Relaxed structures: Sn5Te7

In Sn5Te7, one Sn atom in 15 (site 2 of 3) was replaced by In, Sb or Bi. All runs used one cell of 36 atoms, in which the atoms and the lattice relaxed.

In substituting for Sn (site 2 of 3) in Sn5Te7 (P-3m1), 1 in 15, relaxed in r2SCAN+rVV10:
{"group": "P31m", "cell": {"a": 7.4, "c": 24.079}, "sites": [["In", "1a", 0, 0, 0.838], ["Sn", "1a", 0, 0, 0.5811], ["Sn", "2b", "1/3", "2/3", 0.5814], ["Sn", "2b", "1/3", "2/3", 0.8404], ["Sn", "3c", 0, 0.3326, 0.1616], ["Sn", "3c", 0, 0.3332, 0.4203], ["Sn", "3c", 0, 0.665, 0.9992], ["Te", "1a", 0, 0, 0.072], ["Te", "1a", 0, 0, 0.3517], ["Te", "2b", "1/3", "2/3", 0.0731], ["Te", "2b", "1/3", "2/3", 0.3519], ["Te", "3c", 0, 0.3269, 0.921], ["Te", "3c", 0, 0.3321, 0.6496], ["Te", "3c", 0, 0.6646, 0.7736], ["Te", "3c", 0, 0.6663, 0.2289], ["Te", "3c", 0, 0.6665, 0.5003]]}

In substituting for Sn (site 2 of 3) in Sn5Te7 (P-3m1), 1 in 15, relaxed in rVV10:
{"group": "P31m", "cell": {"a": 7.625, "c": 23.815}, "sites": [["In", "1a", 0, 0, 0.8328], ["Sn", "1a", 0, 0, 0.5843], ["Sn", "2b", "1/3", "2/3", 0.5851], ["Sn", "2b", "1/3", "2/3", 0.835], ["Sn", "3c", 0, 0.3333, 0.166], ["Sn", "3c", 0, 0.3337, 0.4175], ["Sn", "3c", 0, 0.6646, 0.9991], ["Te", "1a", 0, 0, 0.074], ["Te", "1a", 0, 0, 0.3469], ["Te", "2b", "1/3", "2/3", 0.0754], ["Te", "2b", "1/3", "2/3", 0.3469], ["Te", "3c", 0, 0.3264, 0.919], ["Te", "3c", 0, 0.3319, 0.6554], ["Te", "3c", 0, 0.666, 0.5007], ["Te", "3c", 0, 0.6664, 0.7659], ["Te", "3c", 0, 0.6667, 0.2355]]}

Sb substituting for Sn (site 2 of 3) in Sn5Te7 (P-3m1), 1 in 15, relaxed in r2SCAN+rVV10:
{"group": "P31m", "cell": {"a": 7.4, "c": 24.146}, "sites": [["Sb", "1a", 0, 0, 0.8358], ["Sn", "1a", 0, 0, 0.5801], ["Sn", "2b", "1/3", "2/3", 0.5798], ["Sn", "2b", "1/3", "2/3", 0.8408], ["Sn", "3c", 0, 0.3328, 0.1619], ["Sn", "3c", 0, 0.3335, 0.4197], ["Sn", "3c", 0, 0.6669, 0.0008], ["Te", "1a", 0, 0, 0.0758], ["Te", "1a", 0, 0, 0.3515], ["Te", "2b", "1/3", "2/3", 0.0761], ["Te", "2b", "1/3", "2/3", 0.3516], ["Te", "3c", 0, 0.333, 0.9239], ["Te", "3c", 0, 0.3344, 0.648], ["Te", "3c", 0, 0.6658, 0.2294], ["Te", "3c", 0, 0.6662, 0.7703], ["Te", "3c", 0, 0.6667, 0.4995]]}

Sb substituting for Sn (site 2 of 3) in Sn5Te7 (P-3m1), 1 in 15, relaxed in rVV10:
{"group": "P31m", "cell": {"a": 7.644, "c": 23.768}, "sites": [["Sb", "1a", 0, 0, 0.8315], ["Sn", "1a", 0, 0, 0.5833], ["Sn", "2b", "1/3", "2/3", 0.5831], ["Sn", "2b", "1/3", "2/3", 0.8354], ["Sn", "3c", 0, 0.3334, 0.1666], ["Sn", "3c", 0, 0.3338, 0.4166], ["Sn", "3c", 0, 0.6675, 0.0005], ["Te", "1a", 0, 0, 0.0779], ["Te", "1a", 0, 0, 0.3462], ["Te", "2b", "1/3", "2/3", 0.0779], ["Te", "2b", "1/3", "2/3", 0.3459], ["Te", "3c", 0, 0.3333, 0.922], ["Te", "3c", 0, 0.3353, 0.6537], ["Te", "3c", 0, 0.6665, 0.4996], ["Te", "3c", 0, "2/3", 0.2363], ["Te", "3c", 0, 0.6693, 0.7634]]}

Bi substituting for Sn (site 2 of 3) in Sn5Te7 (P-3m1), 1 in 15, relaxed in r2SCAN+rVV10:
{"group": "P31m", "cell": {"a": 7.419, "c": 24.15}, "sites": [["Bi", "1a", 0, 0, 0.8362], ["Sn", "1a", 0, 0, 0.5785], ["Sn", "2b", "1/3", "2/3", 0.5794], ["Sn", "2b", "1/3", "2/3", 0.8407], ["Sn", "3c", 0, 0.333, 0.1627], ["Sn", "3c", 0, 0.3336, 0.4195], ["Sn", "3c", 0, 0.6681, 0.0017], ["Te", "1a", 0, 0, 0.076], ["Te", "1a", 0, 0, 0.3516], ["Te", "2b", "1/3", "2/3", 0.0762], ["Te", "2b", "1/3", "2/3", 0.3515], ["Te", "3c", 0, 0.3308, 0.6469], ["Te", "3c", 0, 0.3339, 0.9244], ["Te", "3c", 0, 0.6536, 0.7699], ["Te", "3c", 0, 0.6657, 0.2299], ["Te", "3c", 0, 0.6665, 0.4989]]}

Bi substituting for Sn (site 2 of 3) in Sn5Te7 (P-3m1), 1 in 15, relaxed in rVV10:
{"group": "P31m", "cell": {"a": 7.655, "c": 23.81}, "sites": [["Bi", "1a", 0, 0, 0.8328], ["Sn", "1a", 0, 0, 0.5817], ["Sn", "2b", "1/3", "2/3", 0.5829], ["Sn", "2b", "1/3", "2/3", 0.8349], ["Sn", "3c", 0, 0.3339, 0.4163], ["Sn", "3c", 0, 0.3341, 0.1672], ["Sn", "3c", 0, 0.6691, 0.0015], ["Te", "1a", 0, 0, 0.0786], ["Te", "1a", 0, 0, 0.3462], ["Te", "2b", "1/3", "2/3", 0.0784], ["Te", "2b", "1/3", "2/3", 0.3458], ["Te", "3c", 0, 0.3309, 0.6525], ["Te", "3c", 0, 0.334, 0.9228], ["Te", "3c", 0, 0.6599, 0.7629], ["Te", "3c", 0, 0.666, 0.4989], ["Te", "3c", 0, 0.6668, 0.2367]]}
